Relaxed structures from a DFT study of interstitial Cl in amorphous In-Ga oxide (In:Ga = 1:5)

They can include metastable forms and reference structures, such as a clean host or a free molecule. Learned potentials proposed many of the starting structures, and made any amorphous part.

A periodic cell (ClGa60In12O108, charge -1), relaxed in r2SCAN:
181
Lattice="12.9408 0 0 0 12.9408 0 0 0 12.9408" pbc="T T T"
O 9.598 12.318 0.08
Ga 6.181 5.359 0.207
In 12.203 8.175 0.167
O 6.045 8.589 0.242
Ga 10.075 1.211 0.414
O 5.812 2.011 0.443
O 2.933 2.209 0.352
Ga 5.133 10.287 0.432
O 8.316 1.753 0.464
Ga 7.877 8.329 0.461
O 8.538 9.998 0.676
In 2.755 0.193 0.779
O 7.577 4.287 0.817
O 0.268 3.214 0.94
O 6.505 11.59 0.872
O 1.108 8.466 0.977
Ga 5.64 0.25 1.144
O 0.036 6.092 1.076
O 11.667 0.632 1.244
O 10.525 2.838 1.349
Ga 9.408 4.268 1.305
O 10.538 8.215 1.343
O 11.811 10.849 1.39
Ga 1.995 3.316 1.495
Ga 1.932 6.778 1.53
O 1.388 11.854 1.507
O 2.791 5.004 1.609
Ga 7.085 2.573 1.772
O 8.055 7.077 1.776
O 5.579 5.954 1.892
In 2.238 9.97 1.85
Ga 12.12 2.308 2.212
O 10.416 5.51 2.202
In 9.986 10.116 2.159
O 4.437 10.405 2.221
O 4.209 0.146 2.348
Ga 12.679 12.394 2.266
O 6.898 0.831 2.561
Ga 4.341 4.813 2.679
O 3.077 8.011 2.69
O 0.585 1.161 2.827
Ga 12.247 5.814 2.836
Ga 9.742 7.215 2.81
O 8.362 3.231 3.028
O 5.368 3.262 2.995
Ga 6.777 6.839 3.125
O 2.363 3.045 3.306
O 1.175 6.447 3.432
O 9.646 11.836 3.38
Ga 4.418 9.005 3.54
Ga 7.939 12.631 3.54
O 12.861 4.161 3.584
O 11.476 7.336 3.72
O 6.144 8.452 3.72
O 9.203 8.897 3.684
Ga 4.88 11.893 3.679
O 1.273 9.705 3.754
O 11.17 2.158 3.967
O 6.706 11.354 3.96
O 12.378 11.839 4.05
Ga 1.674 4.708 4.229
O 8.538 6.265 4.2
Ga 1.606 1.593 4.302
Ga 9.405 2.286 4.301
O 3.497 5.186 4.277
Ga 4.746 2.198 4.434
Ga 1.781 8.001 4.362
In 7.333 4.273 4.577
O 6.041 5.833 4.586
O 4.094 10.507 4.65
In 7.57 9.622 4.817
Ga 0.989 11.188 4.847
O 4.8 0.396 4.921
O 1.982 12.796 4.941
O 8.505 0.817 4.952
Ga 10.747 11.475 4.953
Ga 12.042 3.148 5.271
O 3.465 8.157 5.278
Ga 11.768 8.169 5.32
O 6.115 2.856 5.538
O 9.021 3.588 5.538
O 3.199 2.199 5.569
O 0.704 2.41 5.732
Cl 11.528 5.304 5.744
In 4.378 6.341 5.692
O 11.587 9.963 5.77
Ga 8.868 6.785 5.924
O 0.547 7.654 5.875
O 9.008 10.834 5.89
Ga 3.305 0.324 6.195
O 1.635 4.914 6.177
O 7.565 8.02 6.319
O 1.737 10.468 6.328
Ga 3.714 9.947 6.38
O 10.67 12.742 6.387
Ga 8.723 12.58 6.516
O 10.367 7.747 6.597
O 6.88 12.846 6.691
Ga 6.753 1.756 6.821
O 11.149 2.771 6.912
O 5.764 9.904 6.913
Ga 2.058 3.132 6.991
Ga 0.61 6.198 7.112
O 3.934 11.792 7.13
Ga 9.507 3.672 7.366
O 9.032 5.582 7.355
Ga 5.697 11.698 7.52
In 10.323 9.694 7.564
O 4.466 6.481 7.694
O 2.582 1.14 7.886
O 8.054 2.624 7.863
O 3.678 3.564 7.928
Ga 6.966 8.838 7.858
O 3.138 9.079 7.959
Ga 1.487 9.919 8.022
Ga 10.851 12.803 8.243
O 5.724 1.824 8.339
O 12.04 6.14 8.396
Ga 10.228 6.552 8.445
O 8.344 9.943 8.384
O 8.973 12.791 8.439
O 0.893 3.374 8.536
Ga 12.041 2.905 8.56
O 1.615 6.732 8.615
O 12.9 9.142 8.618
Ga 4.529 4.922 8.739
Ga 3.304 7.455 8.924
O 11.088 11.12 8.907
Ga 4.039 1.911 9.023
O 11.885 1.084 9.069
O 10.453 3.72 9.147
O 6.349 4.688 9.136
O 1.385 11.359 9.241
O 6.242 11.68 9.239
O 10.369 8.268 9.345
Ga 2.159 0.039 9.426
Ga 6.921 2.895 9.394
O 6.596 7.79 9.35
Ga 8.055 11.51 9.43
In 12.931 7.393 9.813
O 3.952 0.14 9.866
O 9.063 5.937 9.93
Ga 7.213 6.107 9.959
O 3.866 5.92 10.105
In 12.642 10.553 10.252
Ga 1.461 3.116 10.389
O 3.336 2.884 10.488
O 3.583 8.457 10.501
O 1.248 1.158 10.611
O 8.205 2.872 10.753
Ga 9.666 9.17 10.83
Ga 12.312 1.115 10.937
O 5.783 2.269 10.855
O 12.503 3.129 10.867
Ga 10.006 3.199 10.864
Ga 5.298 12.236 10.885
O 8.574 10.633 10.96
In 5.559 8.42 11.125
O 0.724 8.772 11.265
O 7.13 12.834 11.416
O 1.573 4.656 11.525
Ga 9.926 6.271 11.526
O 11.769 6.642 11.512
O 5.547 10.49 11.499
O 12.338 12.249 11.509
O 10.588 1.588 11.582
O 6.563 6.405 11.673
Ga 3.225 5.446 11.765
O 11.193 9.786 11.753
Ga 7.24 1.696 11.909
O 8.963 7.805 11.913
Ga 2.441 8.62 12
Ga 4.406 2.624 12.106
O 10.185 4.582 12.262
O 4.64 4.466 12.527
In 12.574 4.642 12.467
O 4.432 12.835 12.544
Ga 7.952 11.504 12.592
O 2.836 6.947 12.747
Ga 11.198 11.485 12.716
O 3.24 9.989 12.912

A periodic cell (ClGa60In12O108, charge -1), relaxed in HSE06:
181
Lattice="12.9408 0 0 0 12.9408 0 0 0 12.9408" pbc="T T T"
O 9.61 12.314 0.055
Ga 6.191 5.351 0.215
In 12.221 8.157 0.157
O 6.062 8.599 0.21
Ga 10.085 1.204 0.391
O 8.325 1.736 0.438
O 2.937 2.204 0.391
Ga 7.886 8.332 0.445
Ga 5.132 10.282 0.42
O 5.82 2.004 0.463
O 8.562 9.995 0.659
In 2.787 0.191 0.811
O 7.598 4.279 0.805
O 6.514 11.571 0.849
O 0.266 3.235 0.984
O 1.106 8.462 0.989
Ga 5.664 0.234 1.144
O 0.041 6.087 1.073
O 11.664 0.633 1.249
Ga 9.434 4.287 1.248
O 10.51 2.832 1.333
O 10.573 8.218 1.342
O 11.811 10.865 1.377
Ga 1.996 3.316 1.529
Ga 1.938 6.779 1.537
O 1.41 11.864 1.522
O 2.797 5.001 1.638
Ga 7.138 2.543 1.747
O 8.06 7.09 1.763
In 2.243 9.966 1.839
O 5.609 5.927 1.913
In 10.002 10.108 2.139
Ga 12.099 2.292 2.205
O 10.421 5.512 2.181
O 4.438 10.399 2.209
Ga 12.687 12.391 2.264
O 4.243 0.129 2.354
O 6.939 0.806 2.535
Ga 4.343 4.82 2.706
O 3.087 8.016 2.69
O 0.561 1.164 2.849
Ga 12.249 5.822 2.832
Ga 9.747 7.214 2.794
O 8.337 3.213 3.041
O 5.349 3.272 3.055
Ga 6.806 6.834 3.135
O 2.341 3.052 3.34
O 1.183 6.464 3.427
O 9.652 11.806 3.378
Ga 4.429 9.014 3.526
Ga 7.958 12.619 3.54
O 12.864 4.202 3.625
O 11.466 7.322 3.725
O 6.147 8.443 3.722
O 9.206 8.902 3.654
O 1.305 9.718 3.75
Ga 4.892 11.9 3.7
O 11.153 2.206 3.956
O 6.714 11.356 3.968
O 12.386 11.817 4.044
Ga 1.676 4.732 4.247
O 8.531 6.279 4.181
Ga 1.574 1.603 4.325
Ga 9.394 2.301 4.314
O 3.497 5.208 4.301
Ga 1.79 8.012 4.355
Ga 4.719 2.211 4.476
In 7.274 4.228 4.557
O 6.06 5.837 4.609
O 4.11 10.504 4.648
In 7.59 9.616 4.785
Ga 1.004 11.191 4.842
O 4.771 0.406 4.93
O 8.525 0.804 4.942
Ga 10.751 11.466 4.946
O 1.964 12.81 4.959
Ga 12.042 3.185 5.254
O 3.467 8.164 5.277
Ga 11.755 8.155 5.323
O 8.97 3.597 5.539
O 3.175 2.203 5.598
O 6.091 2.847 5.58
In 4.404 6.376 5.684
O 0.68 2.417 5.75
Cl 11.502 5.32 5.766
O 11.556 9.945 5.765
Ga 8.847 6.775 5.911
O 0.539 7.652 5.862
O 8.991 10.833 5.881
Ga 3.287 0.325 6.21
O 1.607 4.912 6.19
O 7.562 8.034 6.304
O 1.737 10.467 6.329
Ga 3.719 9.948 6.379
O 10.666 12.725 6.377
Ga 8.717 12.577 6.504
O 10.342 7.748 6.593
O 6.876 12.862 6.704
Ga 6.743 1.764 6.863
O 11.124 2.787 6.884
O 5.743 9.903 6.939
Ga 2.045 3.143 7.002
Ga 0.604 6.215 7.111
O 3.936 11.793 7.124
Ga 9.49 3.687 7.357
O 9.025 5.592 7.353
In 10.29 9.699 7.544
Ga 5.695 11.698 7.521
O 4.453 6.471 7.684
Ga 6.958 8.837 7.847
O 2.588 1.127 7.906
O 8.048 2.639 7.881
O 3.654 3.562 7.961
O 3.137 9.074 7.957
Ga 1.5 9.926 8.026
Ga 10.85 12.785 8.227
O 5.718 1.851 8.376
O 12.038 6.174 8.39
Ga 10.228 6.578 8.421
O 8.328 9.945 8.37
O 8.978 12.771 8.423
Ga 12.026 2.885 8.515
O 0.873 3.354 8.543
O 1.61 6.735 8.614
O 12.928 9.14 8.639
Ga 4.531 4.924 8.733
Ga 3.3 7.449 8.918
O 11.101 11.104 8.873
Ga 4.027 1.913 9.044
O 11.865 1.081 9.053
O 10.466 3.712 9.138
O 6.348 4.705 9.143
O 1.391 11.355 9.248
O 6.245 11.699 9.236
O 10.35 8.284 9.327
Ga 2.164 0.031 9.436
Ga 6.918 2.921 9.413
O 6.598 7.796 9.35
Ga 8.049 11.504 9.417
In 0.002 7.395 9.814
O 3.951 0.14 9.885
O 9.067 5.95 9.918
Ga 7.219 6.119 9.967
O 3.852 5.906 10.096
In 12.64 10.549 10.237
Ga 1.45 3.105 10.393
O 3.324 2.861 10.519
O 3.59 8.431 10.503
O 1.234 1.151 10.593
O 8.217 2.863 10.748
Ga 9.672 9.172 10.826
Ga 12.307 1.111 10.917
O 5.787 2.304 10.884
O 12.51 3.119 10.909
Ga 10.017 3.195 10.851
O 8.574 10.631 10.945
Ga 5.296 12.232 10.892
In 5.56 8.427 11.112
O 0.728 8.758 11.273
O 7.12 12.833 11.421
O 1.577 4.648 11.526
Ga 9.946 6.275 11.501
O 11.783 6.643 11.504
O 5.521 10.485 11.482
O 12.329 12.243 11.484
O 10.591 1.585 11.566
O 6.565 6.399 11.677
O 11.204 9.785 11.736
Ga 3.225 5.442 11.76
Ga 7.241 1.692 11.897
O 8.982 7.803 11.906
Ga 2.445 8.605 11.996
Ga 4.406 2.634 12.133
O 10.193 4.589 12.243
O 4.638 4.474 12.539
In 12.6 4.633 12.475
Ga 7.965 11.502 12.582
O 4.437 12.822 12.562
O 2.823 6.933 12.747
Ga 11.204 11.475 12.697
O 3.24 9.968 12.911
